Relaxed structures: I4/mcm Mo2B(001) on Fd-3m Si(100)

1 cell of Mo2B(001) on 2 of Si(100), with [100] along [001]; the film is strained by −1.8% and −1.8% in the plane and +1.5% along its normal. The learned potential PET-MAD placed the film on the substrate, for up to three pairs of terminations. DFT then relaxed up to 6 Å on each side of the interface, with the rest of the substrate held and the rest of the film rigid, and the same atoms of each slab alone.

The interface (10 B, 4 H, 20 Mo and 34 Si atoms), relaxed in r2SCAN+rVV10:
68
Lattice="3.8403 3.8403 0 -3.8403 3.8403 0 0 0 48" pbc="T T F"
H -1.918 5.5 6.57
H 1.923 5.5 6.57
H -1.926 3.691 7.719
H 1.915 3.691 7.719
Si -1.92 2.223 7.943
Si 1.92 2.223 7.943
Si -0.001 1.895 9.235
Si -0.001 5.736 9.235
Si 0 3.818 10.591
Si 0 7.658 10.591
Si -1.921 3.842 11.947
Si 1.92 3.842 11.947
Si -1.92 1.92 13.302
Si 1.92 1.92 13.302
Si 0 1.92 14.659
Si 0 5.76 14.659
Si 0 0 16.017
Si 0 3.84 16.017
Si -1.92 3.84 17.375
Si 1.92 3.84 17.375
Si -1.92 1.92 18.733
Si 1.92 1.92 18.733
Si 0 1.92 20.09
Si 0 5.76 20.09
Si 0 0 21.448
Si 0 3.84 21.448
Si -1.92 3.84 22.806
Si 1.92 3.84 22.806
Si -1.92 1.92 24.164
Si 1.92 1.92 24.164
Si -0.002 1.907 25.517
Si 0.002 5.77 25.517
Si -0.001 3.838 26.841
Si -0.001 7.679 26.897
Si 1.897 3.82 28.204
Si -1.898 3.854 28.204
Si 1.919 5.757 29.531
Si -1.921 5.757 29.599
Mo -1.341 3.809 31.144
Mo 1.339 3.864 31.144
Mo -0.024 1.349 31.21
Mo 0.022 6.324 31.211
B -1.921 5.756 32.304
B 1.919 5.756 32.514
Mo 0.045 2.531 33.552
Mo 2.528 3.788 33.554
Mo -2.53 3.884 33.554
Mo -0.047 5.141 33.552
B 1.919 5.756 34.612
B -1.921 5.756 34.923
Mo -0.058 1.305 35.969
Mo -1.315 3.775 35.974
Mo 1.314 3.897 35.974
Mo 0.056 6.366 35.969
B -1.921 5.756 36.986
B 1.919 5.757 37.328
Mo 0.043 2.516 38.382
Mo 2.519 3.791 38.384
Mo -2.522 3.88 38.383
Mo -0.044 5.155 38.383
B 1.92 5.755 39.541
B -1.92 5.757 39.648
Mo -0.004 1.305 40.764
Mo -1.31 3.833 40.763
Mo 1.309 3.842 40.765
Mo 0.003 6.365 40.764
B -1.922 5.755 41.498
B 1.919 5.755 41.48

The strained slab of I4/mcm Mo2B(001) alone (10 B and 20 Mo atoms), relaxed in r2SCAN+rVV10:
30
Lattice="3.8403 3.8403 0 -3.8403 3.8403 0 0 0 24" pbc="T T F"
Mo -0.123 1.292 6.875
Mo -1.301 3.712 6.875
Mo 1.297 3.955 6.874
Mo 0.121 6.374 6.874
B -1.922 5.754 7.738
B 1.919 5.754 8.199
Mo 0.067 2.512 9.194
Mo 2.518 3.765 9.193
Mo -2.52 3.901 9.193
Mo -0.07 5.155 9.193
B 1.919 5.754 10.233
B -1.922 5.754 10.593
Mo -0.064 1.3 11.61
Mo -1.308 3.771 11.61
Mo 1.306 3.895 11.61
Mo 0.061 6.367 11.61
B -1.921 5.753 12.618
B 1.918 5.754 12.96
Mo 0.043 2.514 14.014
Mo 2.519 3.789 14.016
Mo -2.523 3.877 14.015
Mo -0.044 5.153 14.015
B 1.92 5.753 15.173
B -1.921 5.754 15.28
Mo -0.005 1.302 16.396
Mo -1.311 3.83 16.395
Mo 1.308 3.839 16.397
Mo 0.003 6.363 16.396
B -1.922 5.753 17.13
B 1.919 5.753 17.112

The interface (10 B, 4 H, 20 Mo and 34 Si atoms), relaxed in r2SCAN+rVV10:
68
Lattice="3.8403 3.8403 0 -3.8403 3.8403 0 0 0 50.4" pbc="T T F"
H -1.918 5.5 7.554
H 1.923 5.5 7.554
H -1.926 3.691 8.704
H 1.915 3.691 8.704
Si -1.92 2.223 8.928
Si 1.92 2.223 8.928
Si -0.001 1.895 10.219
Si -0.001 5.736 10.219
Si 0 3.818 11.575
Si 0 7.658 11.575
Si -1.921 3.842 12.931
Si 1.92 3.842 12.931
Si -1.92 1.92 14.286
Si 1.92 1.92 14.286
Si 0 1.92 15.644
Si 0 5.76 15.644
Si 0 0 17.001
Si 0 3.84 17.001
Si -1.92 3.84 18.359
Si 1.92 3.84 18.359
Si -1.92 1.92 19.717
Si 1.92 1.92 19.717
Si 0 1.92 21.075
Si 0 5.76 21.075
Si 0 0 22.432
Si 0 3.84 22.432
Si -1.92 3.84 23.79
Si 1.92 3.84 23.79
Si -1.92 1.92 25.148
Si 1.92 1.92 25.148
Si -0.018 1.919 26.549
Si 0.018 5.745 26.464
Si -0.03 7.61 27.845
Si 0.032 3.894 27.882
Si -1.946 3.948 29.163
Si 1.937 3.752 29.285
Si -1.404 1.975 30.275
Si 1.46 1.804 30.75
B 1.399 5.457 31.912
Mo -0.382 2.228 32.548
Mo 2.077 3.47 32.562
Mo -2.983 3.606 32.567
Mo -0.556 4.851 32.562
B 1.477 5.458 33.653
B 1.47 1.622 33.945
Mo -0.495 0.989 34.949
Mo -1.771 3.477 34.946
Mo -0.395 6.05 34.945
Mo 0.865 3.586 34.955
B 1.474 1.612 35.977
B 1.477 5.447 36.341
Mo -0.365 2.215 37.353
Mo 2.089 3.448 37.356
Mo -2.974 3.605 37.353
Mo -0.522 4.834 37.355
B 1.477 5.446 38.342
B 1.477 1.605 38.774
Mo -0.511 0.996 39.77
Mo -1.756 3.457 39.771
Mo 0.869 3.593 39.77
Mo -0.375 6.053 39.77
B 1.477 1.604 40.784
B 1.476 5.445 41.104
Mo -0.379 2.189 42.129
Mo 2.063 3.461 42.129
Mo -2.954 3.59 42.131
Mo -0.51 4.853 42.13
B 1.473 5.444 42.867

The strained slab of I4/mcm Mo2B(001) alone (10 B and 20 Mo atoms), relaxed in r2SCAN+rVV10:
30
Lattice="3.8403 3.8403 0 -3.8403 3.8403 0 0 0 25.6" pbc="T T F"
B 1.488 5.441 7.259
Mo -0.367 2.195 8.025
Mo 2.082 3.456 8.025
Mo -2.946 3.586 8.025
Mo -0.497 4.847 8.025
B 1.488 5.441 9.076
B 1.488 1.601 9.373
Mo -0.491 1.006 10.386
Mo -1.757 3.462 10.386
Mo 0.893 3.581 10.387
Mo -0.372 6.037 10.387
B 1.489 1.602 11.412
B 1.488 5.441 11.795
Mo -0.354 2.211 12.799
Mo 2.1 3.443 12.802
Mo -2.963 3.601 12.799
Mo -0.511 4.83 12.801
B 1.488 5.441 13.788
B 1.488 1.601 14.22
Mo -0.5 0.992 15.215
Mo -1.745 3.452 15.217
Mo 0.879 3.589 15.216
Mo -0.364 6.049 15.216
B 1.488 1.6 16.23
B 1.487 5.441 16.55
Mo -0.368 2.184 17.575
Mo 2.074 3.456 17.575
Mo -2.943 3.586 17.576
Mo -0.5 4.848 17.576
B 1.484 5.439 18.313

The interface (10 B, 4 H, 20 Mo and 34 Si atoms), relaxed in r2SCAN+rVV10:
68
Lattice="3.8403 3.8403 0 -3.8403 3.8403 0 0 0 48" pbc="T T F"
H -1.918 5.5 6.682
H 1.923 5.5 6.682
H -1.926 3.691 7.832
H 1.915 3.691 7.832
Si -1.92 2.223 8.056
Si 1.92 2.223 8.056
Si -0.001 1.895 9.347
Si -0.001 5.736 9.347
Si 0 3.818 10.704
Si 0 7.658 10.704
Si -1.921 3.842 12.06
Si 1.92 3.842 12.06
Si -1.92 1.92 13.414
Si 1.92 1.92 13.414
Si 0 1.92 14.772
Si 0 5.76 14.772
Si 0 0 16.13
Si 0 3.84 16.13
Si -1.92 3.84 17.487
Si 1.92 3.84 17.487
Si -1.92 1.92 18.845
Si 1.92 1.92 18.845
Si 0 1.92 20.203
Si 0 5.76 20.203
Si 0 0 21.561
Si 0 3.84 21.561
Si -1.92 3.84 22.918
Si 1.92 3.84 22.918
Si -1.92 1.92 24.276
Si 1.92 1.92 24.276
Si -0.004 1.9 25.594
Si 0.007 5.745 25.682
Si -0.032 0.045 27.009
Si 0.039 3.753 26.99
Si -1.905 3.893 28.261
Si 1.915 3.887 28.43
Si 1.32 5.846 29.616
Si -1.125 5.51 29.773
B 1.964 3.444 30.513
B -1.811 3.508 30.914
Mo -1.253 1.487 31.802
Mo 0.141 4.05 31.807
Mo 0.041 6.764 31.808
Mo 1.381 1.608 31.882
B -1.826 3.465 32.887
B 2.017 3.465 33.218
Mo 0.142 0.232 34.234
Mo 0.026 2.858 34.209
Mo -1.222 5.33 34.223
Mo 1.403 5.44 34.196
B 1.997 3.464 35.235
B -1.839 3.453 35.617
Mo -1.229 1.457 36.629
Mo 1.388 1.614 36.625
Mo 0.157 4.064 36.626
Mo 0 6.683 36.627
B -1.841 3.455 37.62
B 1.999 3.453 38.047
Mo 0.168 0.214 39.031
Mo -0.01 2.853 39.034
Mo -1.241 5.284 39.034
Mo 1.397 5.463 39.032
B 1.999 3.454 39.987
B -1.845 3.453 40.65
Mo -1.2 1.373 41.356
Mo 1.348 1.695 41.352
Mo 0.239 4.095 41.354
Mo -0.085 6.646 41.352

The strained slab of I4/mcm Mo2B(001) alone (10 B and 20 Mo atoms), relaxed in r2SCAN+rVV10:
30
Lattice="3.8403 3.8403 0 -3.8403 3.8403 0 0 0 24" pbc="T T F"
B -1.813 3.306 6.849
B 2.027 3.306 6.848
Mo -1.196 1.38 7.611
Mo 0.113 3.923 7.611
Mo -2.431 5.232 7.611
Mo 0.101 6.529 7.611
B -1.813 3.306 8.751
B 2.027 3.306 8.861
Mo 0.071 2.715 9.994
Mo -3.697 3.896 9.995
Mo -1.223 5.19 9.994
Mo 1.437 5.261 9.995
B 2.028 3.306 11.065
B -1.814 3.305 11.384
Mo -1.201 1.307 12.406
Mo 1.416 1.465 12.403
Mo 0.185 3.915 12.403
Mo 0.028 6.534 12.405
B -1.813 3.305 13.398
B 2.027 3.304 13.824
Mo 0.018 2.703 14.811
Mo -3.644 3.905 14.809
Mo -1.213 5.134 14.811
Mo 1.425 5.314 14.81
B 2.026 3.305 15.764
B -1.817 3.304 16.427
Mo -1.172 1.223 17.134
Mo 1.376 1.545 17.13
Mo 0.266 3.946 17.131
Mo -0.057 6.496 17.129
